Relaxed structures from a DFT study of an adlayer of Cp on Si-terminated TaSi2(10-12)

They can include metastable forms and reference structures, such as a clean host or a free molecule. Learned potentials proposed many of the starting structures, and made any amorphous part.

A slab (C60H60Si80Ta36), relaxed in rev-vdW-DF2 with the first 60 atoms held:
236
Lattice="14.3049 0 0 -1.4219 14.2341 0 0 0 25" pbc="T T F"
Si 10.787 1.638 6
Si 6.519 2.264 6.038
Si -0.297 5.197 6
Si 9.74 5.822 6.038
Si 2.923 8.755 6
Si 12.961 9.381 6.038
Si 6.144 12.314 6
Si 1.877 12.939 6.038
Si 13.721 0.529 6.488
Si 2.636 4.087 6.488
Si 5.857 7.646 6.488
Si 9.078 11.204 6.488
Ta 8.317 0.564 6.88
Si 4.068 1.101 6.86
Ta 11.538 4.123 6.88
Si 7.289 4.66 6.86
Ta 0.454 7.681 6.88
Si 10.509 8.218 6.86
Ta 3.675 11.24 6.88
Si -0.575 11.777 6.86
Ta 0.257 3.004 7.31
Ta 3.478 6.563 7.31
Ta 6.698 10.121 7.31
Ta 9.919 13.68 7.31
Ta 1.67 0.107 7.74
Ta 4.891 3.665 7.74
Ta 8.112 7.224 7.74
Ta 11.332 10.782 7.74
Si 9.069 3.049 7.759
Si 12.289 6.607 7.759
Si 1.205 10.166 7.759
Si 4.426 13.724 7.759
Si 12.182 1.921 8.132
Si 1.098 5.48 8.132
Si 4.319 9.038 8.132
Si 7.539 12.597 8.132
Si 6.761 2.045 8.581
Si 2.493 2.671 8.62
Si 9.981 5.604 8.581
Si 5.714 6.229 8.62
Si 13.202 9.162 8.581
Si 8.935 9.788 8.62
Si 2.118 12.721 8.581
Si 12.156 13.346 8.62
Si 9.695 0.936 9.069
Si 12.915 4.494 9.069
Si 1.831 8.053 9.069
Si 5.052 11.611 9.069
Si 0.042 1.508 9.442
Si 3.263 5.067 9.442
Si 6.483 8.625 9.442
Si 9.704 12.184 9.442
Ta 4.291 0.971 9.461
Ta 7.512 4.53 9.461
Ta 10.733 8.088 9.461
Ta -0.351 11.647 9.461
Ta 10.536 3.411 9.891
Ta -0.548 6.97 9.891
Ta 2.672 10.528 9.891
Ta 5.893 14.087 9.891
Ta 11.952 0.515 10.265
Si 5.045 3.472 10.318
Ta 0.867 4.074 10.265
Si 8.266 7.03 10.318
Ta 4.088 7.632 10.265
Si 11.487 10.589 10.318
Ta 7.309 11.191 10.265
Si 0.403 14.147 10.318
Si 8.19 2.319 10.668
Si 11.411 5.877 10.668
Si 0.327 9.436 10.668
Si 3.548 12.994 10.668
Si 2.624 2.424 11.223
Si 12.79 3.054 11.163
Si 5.845 5.982 11.223
Si 1.706 6.612 11.163
Si 9.066 9.541 11.223
Si 4.927 10.171 11.163
Si 12.287 13.1 11.223
Si 8.148 13.729 11.163
Si 5.712 1.295 11.655
Si 8.933 4.853 11.655
Si 12.154 8.412 11.655
Si 1.07 11.97 11.655
Ta 0.268 1.424 12.152
Si 10.368 1.893 12.195
Ta 3.489 4.983 12.151
Si 13.589 5.451 12.196
Ta 6.71 8.541 12.152
Si 2.504 9.01 12.195
Ta 9.93 12.1 12.152
Si 5.725 12.569 12.196
Ta 3.348 0.157 12.407
Ta 6.568 3.715 12.407
Ta 9.789 7.274 12.407
Ta 13.01 10.832 12.408
Ta 7.949 0.878 12.74
Ta 11.17 4.436 12.74
Ta 0.086 7.995 12.74
Ta 3.307 11.553 12.741
Si 12.1 0.349 12.831
Si 1.015 3.907 12.831
Si 4.236 7.466 12.831
Si 7.457 11.024 12.83
Si 4.197 2.613 13.031
Si 7.419 6.171 13.031
Si 10.639 9.73 13.031
Si -0.445 13.289 13.031
Si 8.883 3.181 13.612
Si 12.104 6.739 13.613
Si 1.02 10.298 13.613
Si 4.241 13.856 13.613
Si 12.593 2.505 13.815
Si 1.509 6.064 13.814
Si 4.729 9.621 13.815
Si 7.949 13.18 13.814
C 1.967 1.592 14.566
H 2.066 2.664 14.602
C 5.189 5.15 14.564
H 5.29 6.222 14.599
C 8.408 8.709 14.565
H 8.508 9.781 14.601
C 11.63 12.267 14.566
H 11.73 13.339 14.601
C 3.066 0.675 14.676
C 0.761 0.922 14.717
C 6.286 4.232 14.676
C 3.983 4.482 14.716
C 9.507 7.793 14.676
C 7.203 8.039 14.716
C 12.727 11.35 14.677
C 10.424 11.6 14.716
C 5.745 2.941 14.769
C 8.967 6.5 14.768
C 12.186 10.058 14.769
C 1.104 13.617 14.769
C 4.284 3.058 14.892
C 7.506 6.615 14.892
C 10.725 10.175 14.892
C -0.357 13.732 14.892
H 4.019 0.904 15.106
H -0.127 1.359 15.142
H 6.323 2.075 15.069
H 7.241 4.461 15.106
H 3.095 4.92 15.141
H 9.547 5.635 15.068
H 10.461 8.022 15.106
H 6.316 8.476 15.143
H 12.764 9.193 15.069
H -0.623 11.578 15.106
H 9.536 12.038 15.141
H 1.683 12.752 15.069
H 9.555 1.034 15.514
H 0.49 3.508 15.462
H 12.776 4.592 15.515
H 3.714 7.062 15.464
H 1.691 8.151 15.514
H 6.931 10.624 15.462
H 4.911 11.71 15.516
H 10.151 14.183 15.461
H 7.031 0.105 15.597
C 9.224 3.275 15.643
H 10.253 3.663 15.595
C 12.443 6.833 15.645
H 13.472 7.222 15.597
C 1.36 10.392 15.643
H 2.389 10.78 15.595
C 4.58 13.951 15.645
H 3.772 2.56 15.711
H 6.996 6.116 15.71
H 10.213 9.677 15.711
H -0.868 13.233 15.71
C 12.352 2.015 15.881
H 11.381 2.514 15.937
C 1.268 5.574 15.881
H 0.296 6.073 15.935
C 4.488 9.13 15.881
H 3.515 9.626 15.935
C 7.709 12.69 15.881
H 6.737 13.189 15.935
C 12.227 0.561 16.07
C 9.087 1.851 16.053
C 1.144 4.121 16.07
C 12.307 5.409 16.055
C 4.367 7.676 16.071
C 1.223 8.968 16.053
C 7.584 11.237 16.07
C 4.443 12.527 16.055
C 5.267 0.447 16.713
C 8.489 4.006 16.712
C 11.708 7.563 16.713
C 0.626 11.123 16.713
H 5.265 1.527 16.84
H 8.489 5.085 16.838
H 11.706 8.643 16.84
H 0.626 12.202 16.839
C 13.221 2.428 17.017
C 2.136 5.988 17.016
C 5.355 9.546 17.016
C 8.576 13.104 17.017
C 12.982 0.155 17.133
C 1.898 3.716 17.134
C 5.122 7.273 17.134
C 8.338 10.832 17.134
C 8.309 1.771 17.174
C 11.53 5.328 17.176
C 0.446 8.888 17.175
C 3.665 12.447 17.176
H 13.46 3.449 17.279
H 2.376 7.01 17.278
H 5.593 10.569 17.277
H 8.816 14.126 17.279
H 1.987 2.692 17.5
H 5.214 6.25 17.501
H 8.427 9.808 17.5
H 11.649 13.365 17.497
C 7.96 3.109 17.593
C 11.18 6.666 17.595
C 0.098 10.226 17.594
C 3.316 13.784 17.595
H 8.016 0.858 17.691
C 13.596 1.321 17.724
H 11.237 4.415 17.693
C 2.512 4.882 17.725
H 0.153 7.975 17.692
C 5.734 8.441 17.725
H 3.372 11.533 17.693
C 8.952 11.998 17.725
H 7.397 3.358 18.492
H 10.616 6.914 18.494
H -0.465 10.475 18.494
H 2.753 14.033 18.494
H -0.081 1.321 18.616
H 3.139 4.882 18.616
H 6.362 8.443 18.616
H 9.579 11.998 18.617

A slab (C60H60Si80Ta36), relaxed in rev-vdW-DF2 with the first 60 atoms held:
236
Lattice="14.3049 0 0 -1.4219 14.2341 0 0 0 25" pbc="T T F"
Si 10.787 1.638 6
Si 6.519 2.264 6.038
Si -0.297 5.197 6
Si 9.74 5.822 6.038
Si 2.923 8.755 6
Si 12.961 9.381 6.038
Si 6.144 12.314 6
Si 1.877 12.939 6.038
Si 13.721 0.529 6.488
Si 2.636 4.087 6.488
Si 5.857 7.646 6.488
Si 9.078 11.204 6.488
Ta 8.317 0.564 6.88
Si 4.068 1.101 6.86
Ta 11.538 4.123 6.88
Si 7.289 4.66 6.86
Ta 0.454 7.681 6.88
Si 10.509 8.218 6.86
Ta 3.675 11.24 6.88
Si -0.575 11.777 6.86
Ta 0.257 3.004 7.31
Ta 3.478 6.563 7.31
Ta 6.698 10.121 7.31
Ta 9.919 13.68 7.31
Ta 1.67 0.107 7.74
Ta 4.891 3.665 7.74
Ta 8.112 7.224 7.74
Ta 11.332 10.782 7.74
Si 9.069 3.049 7.759
Si 12.289 6.607 7.759
Si 1.205 10.166 7.759
Si 4.426 13.724 7.759
Si 12.182 1.921 8.132
Si 1.098 5.48 8.132
Si 4.319 9.038 8.132
Si 7.539 12.597 8.132
Si 6.761 2.045 8.581
Si 2.493 2.671 8.62
Si 9.981 5.604 8.581
Si 5.714 6.229 8.62
Si 13.202 9.162 8.581
Si 8.935 9.788 8.62
Si 2.118 12.721 8.581
Si 12.156 13.346 8.62
Si 9.695 0.936 9.069
Si 12.915 4.494 9.069
Si 1.831 8.053 9.069
Si 5.052 11.611 9.069
Si 0.042 1.508 9.442
Si 3.263 5.067 9.442
Si 6.483 8.625 9.442
Si 9.704 12.184 9.442
Ta 4.291 0.971 9.461
Ta 7.512 4.53 9.461
Ta 10.733 8.088 9.461
Ta -0.351 11.647 9.461
Ta 10.536 3.411 9.891
Ta -0.548 6.97 9.891
Ta 2.672 10.528 9.891
Ta 5.893 14.087 9.891
Ta 11.942 0.503 10.267
Si 5.06 3.461 10.308
Ta 0.86 4.069 10.265
Si 8.287 7.05 10.337
Ta 4.087 7.629 10.273
Si 11.488 10.584 10.325
Ta 7.312 11.201 10.285
Si 0.38 14.114 10.303
Si 8.19 2.325 10.697
Si 11.411 5.905 10.677
Si 0.329 9.428 10.667
Si 3.548 12.988 10.675
Si 12.779 3.085 11.142
Si 2.589 2.411 11.208
Si 5.831 5.976 11.229
Si 1.712 6.608 11.155
Si 4.934 10.172 11.158
Si 12.329 13.118 11.212
Si 8.112 13.77 11.177
Si 9.144 9.594 11.283
Si 5.737 1.276 11.654
Si 8.917 4.891 11.67
Si 12.101 8.499 11.74
Si 1.041 12.028 11.729
Ta 0.216 1.381 11.991
Ta 9.909 12.13 11.963
Ta 3.481 4.938 12.124
Ta 6.739 8.556 12.13
Si 13.628 5.404 12.204
Si 2.523 8.989 12.173
Si 5.705 12.608 12.229
Ta 3.325 0.177 12.344
Si 10.416 1.882 12.264
Ta 6.535 3.709 12.415
Ta 13.076 10.908 12.37
Ta 9.792 7.332 12.472
Ta 11.168 4.45 12.712
Ta 0.094 7.98 12.731
Ta 7.968 0.881 12.792
Ta 3.316 11.539 12.751
Si 12.176 0.228 12.89
Si 1.084 3.796 12.884
Si 4.278 7.482 12.864
Si 7.452 11.077 12.865
Si 4.173 2.555 13.018
Si 7.359 6.172 13.04
Si 10.78 10.084 13.235
Si -0.424 13.422 13.215
Si 12.16 6.69 13.639
Si 12.65 2.509 13.706
Si 8.862 3.228 13.654
Si 1.101 10.226 13.662
Si 4.156 13.865 13.66
Si 1.673 6.147 13.766
Si 4.923 9.736 13.789
Si 8.096 13.191 13.908
H 2.932 0.789 14.206
C 7.369 8.161 14.511
C 8.67 8.739 14.501
H 8.857 9.806 14.534
C 12.574 10.537 14.546
C -1.185 11.948 14.598
C 2.168 0.079 14.694
C 6.05 4.132 14.747
C 4.805 4.843 14.745
C 9.039 6.518 14.733
H 4.742 5.912 14.831
C 7.557 6.702 14.811
C 9.671 7.788 14.786
C 5.753 2.759 14.866
C 3.759 3.925 14.929
H 0.618 1.732 14.954
C 4.316 2.594 15.004
H 9.53 5.599 15.01
H 13.2 9.77 14.991
H 6.499 2.008 15.088
H 2.709 4.101 15.106
H 6.969 4.539 15.13
H 6.603 8.669 15.081
C 11.166 10.546 15.097
H -0.206 12.013 15.079
H 10.633 8.034 15.218
H 11.119 2.396 15.291
C 12.055 12.697 15.281
C 1.208 0.95 15.423
H 0.02 4.064 15.435
H 4.057 7.279 15.437
H 4.974 11.697 15.433
H 7.14 0.051 15.504
H 3.832 1.774 15.532
H 13.229 5.752 15.528
C 10.977 11.931 15.539
C 12.155 2.189 15.615
C 12.446 6.519 15.64
H 2.427 8.258 15.571
H 7.582 10.435 15.586
H 2.202 12.84 15.564
H 12.183 13.73 15.579
C 4.675 13.932 15.631
H 11.645 0.008 15.74
H 9.285 1.119 15.696
C 9.069 3.373 15.704
H 10.133 3.66 15.746
H 7.014 6.322 15.679
C 1.344 10.241 15.688
H 2.202 10.944 15.727
C 1.376 13.519 15.74
C 1.488 5.772 15.774
H 6.756 12.822 15.841
H -0.492 8.31 15.875
C 4.821 9.331 15.866
H 10.936 9.79 15.858
C 7.842 12.635 15.907
C 0.818 4.475 16.044
H 0.792 6.611 15.954
H 3.857 9.85 15.964
C 4.701 7.88 16.062
H 10.1 12.285 16.059
C 4.604 12.506 16.053
C 8.878 1.986 16.208
C 12.939 7.779 16.237
C 1.829 8.917 16.183
C 8.024 11.202 16.201
C 12.04 0.868 16.262
H 10.834 5.164 16.531
C 11.368 6.103 16.57
C 1.224 0.598 16.745
C 12.514 3.093 16.74
C 8.378 4.2 16.74
H 12.676 4.157 16.674
C 5.522 0.418 16.801
H 8.409 5.284 16.794
C 0.451 10.688 16.82
H 5.489 1.495 16.922
C 2.516 5.835 16.856
H -0.1 11.617 16.868
C 0.786 13.811 16.943
C 5.716 9.732 16.987
H 3.155 6.681 17.052
C 5.45 7.467 17.123
C 8.36 13.29 17.145
C 1.354 3.9 17.16
H 5.96 10.751 17.245
H 9.804 0.117 17.341
C 12.184 8.098 17.33
C 4.041 12.419 17.296
C 8.164 2.01 17.37
C 8.59 11.027 17.427
H 0.572 0.995 17.517
H 5.54 6.441 17.487
C 11.224 7.039 17.549
C 1.404 8.707 17.458
C 12.296 0.981 17.592
H 1.038 2.964 17.605
C 7.874 3.384 17.707
C 2.404 4.745 17.663
C 6.081 8.629 17.703
H 3.835 11.503 17.848
C 3.775 13.754 17.77
C 12.603 2.364 17.886
H 12.298 8.985 17.949
C 0.57 9.818 17.853
H 8.799 10.07 17.905
H 1.028 13.355 17.901
H 7.871 1.143 17.959
C 8.794 12.331 18.014
H 1.607 7.834 18.073
H 12.236 0.175 18.323
H 10.514 6.992 18.375
H 7.368 3.714 18.614
H 2.995 4.554 18.56
H 6.714 8.629 18.591
H 0.103 9.933 18.831
H 3.374 14.003 18.752
H 12.848 2.764 18.871
H 9.218 12.518 19.002

A slab (C60H60Si80Ta36), relaxed in rev-vdW-DF2 with the first 60 atoms held:
236
Lattice="14.3049 0 0 -1.4219 14.2341 0 0 0 25" pbc="T T F"
Si 10.787 1.638 6
Si 6.519 2.264 6.038
Si -0.297 5.197 6
Si 9.74 5.822 6.038
Si 2.923 8.755 6
Si 12.961 9.381 6.038
Si 6.144 12.314 6
Si 1.877 12.939 6.038
Si 13.721 0.529 6.488
Si 2.636 4.087 6.488
Si 5.857 7.646 6.488
Si 9.078 11.204 6.488
Ta 8.317 0.564 6.88
Si 4.068 1.101 6.86
Ta 11.538 4.123 6.88
Si 7.289 4.66 6.86
Ta 0.454 7.681 6.88
Si 10.509 8.218 6.86
Ta 3.675 11.24 6.88
Si -0.575 11.777 6.86
Ta 0.257 3.004 7.31
Ta 3.478 6.563 7.31
Ta 6.698 10.121 7.31
Ta 9.919 13.68 7.31
Ta 1.67 0.107 7.74
Ta 4.891 3.665 7.74
Ta 8.112 7.224 7.74
Ta 11.332 10.782 7.74
Si 9.069 3.049 7.759
Si 12.289 6.607 7.759
Si 1.205 10.166 7.759
Si 4.426 13.724 7.759
Si 12.182 1.921 8.132
Si 1.098 5.48 8.132
Si 4.319 9.038 8.132
Si 7.539 12.597 8.132
Si 6.761 2.045 8.581
Si 2.493 2.671 8.62
Si 9.981 5.604 8.581
Si 5.714 6.229 8.62
Si 13.202 9.162 8.581
Si 8.935 9.788 8.62
Si 2.118 12.721 8.581
Si 12.156 13.346 8.62
Si 9.695 0.936 9.069
Si 12.915 4.494 9.069
Si 1.831 8.053 9.069
Si 5.052 11.611 9.069
Si 0.042 1.508 9.442
Si 3.263 5.067 9.442
Si 6.483 8.625 9.442
Si 9.704 12.184 9.442
Ta 4.291 0.971 9.461
Ta 7.512 4.53 9.461
Ta 10.733 8.088 9.461
Ta -0.351 11.647 9.461
Ta 10.536 3.411 9.891
Ta -0.548 6.97 9.891
Ta 2.672 10.528 9.891
Ta 5.893 14.087 9.891
Ta 11.95 0.513 10.259
Si 5.047 3.466 10.316
Ta 0.867 4.076 10.266
Si 8.27 7.026 10.323
Ta 4.088 7.632 10.265
Si 11.489 10.589 10.313
Ta 7.312 11.188 10.27
Si 0.401 14.149 10.319
Si 8.191 2.317 10.677
Si 11.403 5.87 10.668
Si 0.331 9.436 10.657
Si 3.548 12.996 10.669
Si 2.62 2.426 11.233
Si 12.787 3.066 11.164
Si 5.841 5.974 11.213
Si 1.705 6.611 11.159
Si 9.068 9.538 11.237
Si 4.927 10.171 11.16
Si 12.284 13.096 11.211
Si 8.151 13.723 11.17
Si 12.161 8.419 11.623
Si 5.715 1.288 11.66
Si 8.925 4.845 11.675
Si 1.07 11.98 11.66
Ta 6.703 8.539 12.142
Ta 0.259 1.443 12.154
Si 10.375 1.887 12.209
Ta 3.494 4.981 12.15
Si 13.589 5.441 12.176
Si 2.507 9.011 12.187
Ta 9.938 12.075 12.15
Si 5.73 12.565 12.201
Ta 3.332 0.157 12.415
Ta 6.567 3.711 12.402
Ta 9.784 7.275 12.415
Ta 13.029 10.841 12.387
Ta 0.079 8.008 12.733
Ta 3.311 11.55 12.736
Si 12.114 0.319 12.816
Ta 7.955 0.869 12.752
Si 1.031 3.927 12.846
Ta 11.162 4.438 12.753
Si 4.235 7.475 12.831
Si 7.461 11.016 12.842
Si 4.199 2.601 13.04
Si 7.394 6.179 13.025
Si 10.686 9.707 13.033
Si -0.472 13.31 13.036
Si 12.136 6.73 13.595
Si 1.038 10.305 13.598
Si 4.232 13.848 13.613
Si 8.878 3.161 13.675
Si 12.547 2.475 13.793
Si 1.583 6.144 13.781
Si 4.761 9.64 13.801
Si 7.969 13.168 13.837
C 1.929 1.643 14.63
C 6.24 4.286 14.643
C 5.092 5.152 14.556
H 5.152 6.225 14.606
C 8.53 8.645 14.569
H 8.71 9.707 14.564
C 11.611 12.176 14.599
H 11.634 13.25 14.634
C 3.004 0.687 14.678
H 2.04 2.715 14.7
C 3.93 4.422 14.744
C 7.242 8.115 14.68
C 12.78 11.344 14.67
C 0.714 1.004 14.78
C 5.766 2.967 14.759
C 9.512 7.626 14.765
C 12.345 10.011 14.757
C 10.471 11.406 14.769
C 1.001 13.644 14.756
C 4.305 3.019 14.907
C 8.821 6.411 14.871
C 7.393 6.681 14.906
C 10.889 10.006 14.918
C -0.456 13.802 14.901
H 12.991 9.183 15.028
H 1.559 12.759 15.037
H 3.969 0.86 15.112
H 6.384 2.138 15.086
H 7.176 4.559 15.079
H 2.997 4.8 15.129
H 9.288 5.465 15.105
H 6.43 8.66 15.134
H -0.585 11.641 15.089
H 9.511 11.756 15.111
H 14.147 1.473 15.204
H 10.507 7.762 15.154
H 0.143 3.918 15.426
H 7.031 10.549 15.432
H 11.622 4.356 15.486
H 13.415 6.162 15.466
H 3.746 7.136 15.486
H 1.877 8.211 15.516
H 4.934 11.7 15.508
H 10.188 14.06 15.486
H 7.034 0.087 15.594
C 12.364 6.464 15.579
C 1.396 10.425 15.614
H 2.405 10.87 15.553
C 4.581 13.935 15.627
H 9.444 0.919 15.658
H 3.826 2.49 15.724
H 6.766 6.225 15.662
H 10.446 9.432 15.726
H -0.978 13.285 15.7
C 12.195 1.969 15.794
H 11.164 2.337 15.754
C 8.981 3.132 15.757
H 9.994 3.546 15.836
C 4.55 9.196 15.884
H 3.585 9.708 15.937
C 7.744 12.625 15.893
C 11.584 5.297 16.037
C 1.326 5.774 15.955
H 0.563 6.555 15.997
C 4.451 12.512 16.04
H 6.755 13.093 15.954
C 12.199 0.524 16.066
C 0.9 4.369 16.061
C 4.417 7.746 16.079
C 1.387 9.005 16.066
C 7.658 11.165 16.061
C 8.917 1.709 16.181
C 5.254 0.429 16.687
C 12.172 7.452 16.67
H 12.644 8.425 16.736
C 0.663 11.128 16.707
H 5.251 1.507 16.814
C 8.166 3.826 16.797
H 0.571 12.207 16.805
C 12.948 2.535 16.945
H 8.076 4.905 16.901
C 1.626 3.747 17.044
C 5.417 9.607 17.021
C 8.6 13.041 17.037
H 13.088 3.591 17.14
C 2.288 5.931 17.066
C 5.168 7.339 17.143
C 8.416 10.763 17.123
C 12.921 0.259 17.193
C 10.995 5.566 17.239
C 0.712 8.903 17.248
C 3.669 12.43 17.158
C 8.152 1.594 17.304
H 1.556 2.694 17.313
H 5.657 10.628 17.283
H 8.812 14.064 17.317
H 2.695 6.877 17.392
H 5.245 6.316 17.517
H 8.534 9.736 17.472
C 11.365 6.907 17.628
H 11.652 13.508 17.637
C 3.304 13.766 17.567
C 13.387 1.514 17.738
C 7.696 2.911 17.692
C 2.471 4.724 17.683
C 5.788 8.502 17.732
C 0.279 10.223 17.651
H 3.384 11.517 17.68
C 9 11.935 17.731
H 7.928 0.672 17.84
H 10.38 4.887 17.827
H 0.539 7.989 17.812
H 3.113 4.537 18.544
H 2.731 14.013 18.461
H 7.109 3.135 18.583
H 11.064 7.395 18.555
H 6.413 8.501 18.625
H -0.237 10.458 18.582
H 9.626 11.938 18.624
H 13.968 1.627 18.653

A slab (Si80Ta36), relaxed in rev-vdW-DF2 with the first 60 atoms held:
116
Lattice="14.3049 0 0 -1.4219 14.2341 0 0 0 25" pbc="T T F"
Si 10.787 1.638 6
Si 6.519 2.264 6.038
Si -0.297 5.197 6
Si 9.74 5.822 6.038
Si 2.923 8.755 6
Si 12.961 9.381 6.038
Si 6.144 12.314 6
Si 1.877 12.939 6.038
Si 13.721 0.529 6.488
Si 2.636 4.087 6.488
Si 5.857 7.646 6.488
Si 9.078 11.204 6.488
Ta 8.317 0.564 6.88
Si 4.068 1.101 6.86
Ta 11.538 4.123 6.88
Si 7.289 4.66 6.86
Ta 0.454 7.681 6.88
Si 10.509 8.218 6.86
Ta 3.675 11.24 6.88
Si -0.575 11.777 6.86
Ta 0.257 3.004 7.31
Ta 3.478 6.563 7.31
Ta 6.698 10.121 7.31
Ta 9.919 13.68 7.31
Ta 1.67 0.107 7.74
Ta 4.891 3.665 7.74
Ta 8.112 7.224 7.74
Ta 11.332 10.782 7.74
Si 9.069 3.049 7.759
Si 12.289 6.607 7.759
Si 1.205 10.166 7.759
Si 4.426 13.724 7.759
Si 12.182 1.921 8.132
Si 1.098 5.48 8.132
Si 4.319 9.038 8.132
Si 7.539 12.597 8.132
Si 6.761 2.045 8.581
Si 2.493 2.671 8.62
Si 9.981 5.604 8.581
Si 5.714 6.229 8.62
Si 13.202 9.162 8.581
Si 8.935 9.788 8.62
Si 2.118 12.721 8.581
Si 12.156 13.346 8.62
Si 9.695 0.936 9.069
Si 12.915 4.494 9.069
Si 1.831 8.053 9.069
Si 5.052 11.611 9.069
Si 0.042 1.508 9.442
Si 3.263 5.067 9.442
Si 6.483 8.625 9.442
Si 9.704 12.184 9.442
Ta 4.291 0.971 9.461
Ta 7.512 4.53 9.461
Ta 10.733 8.088 9.461
Ta -0.351 11.647 9.461
Ta 10.536 3.411 9.891
Ta -0.548 6.97 9.891
Ta 2.672 10.528 9.891
Ta 5.893 14.087 9.891
Ta 11.95 0.516 10.301
Si 5.045 3.444 10.313
Ta 0.866 4.074 10.301
Si 8.266 7.003 10.313
Ta 4.087 7.633 10.301
Si 11.487 10.561 10.313
Ta 7.307 11.191 10.301
Si 0.403 14.12 10.313
Si 8.179 2.327 10.696
Si 11.4 5.886 10.696
Si 0.316 9.444 10.696
Si 3.537 13.003 10.696
Si 12.777 3.085 11.176
Si 1.693 6.644 11.175
Si 4.913 10.202 11.175
Si 8.134 13.76 11.175
Si 2.698 2.456 11.258
Si 5.919 6.015 11.257
Si 9.14 9.573 11.258
Si 12.36 13.132 11.257
Si 5.649 1.36 11.709
Si 8.869 4.919 11.709
Si 12.091 8.477 11.709
Si 1.006 12.036 11.709
Ta 0.283 1.41 12.023
Ta 3.504 4.969 12.023
Ta 6.725 8.527 12.023
Ta 9.945 12.086 12.024
Si 10.404 1.925 12.209
Si 13.624 5.484 12.21
Si 2.541 9.043 12.209
Si 5.76 12.602 12.209
Ta 3.322 0.229 12.385
Ta 6.543 3.788 12.385
Ta 9.764 7.346 12.385
Ta 12.985 10.905 12.385
Ta 7.91 0.917 12.837
Ta 11.131 4.475 12.836
Ta 0.047 8.034 12.837
Ta 3.268 11.592 12.836
Si 12.212 0.265 12.943
Si 1.127 3.823 12.943
Si 4.346 7.383 12.943
Si 7.568 10.94 12.943
Si 4.154 2.667 13.234
Si 7.375 6.225 13.234
Si 10.597 9.784 13.234
Si -0.488 13.342 13.234
Si 12.754 2.641 13.578
Si 8.867 3.317 13.617
Si 1.671 6.201 13.577
Si 12.088 6.874 13.617
Si 4.892 9.758 13.578
Si 1.005 10.433 13.617
Si 8.113 13.319 13.577
Si 4.225 13.992 13.617
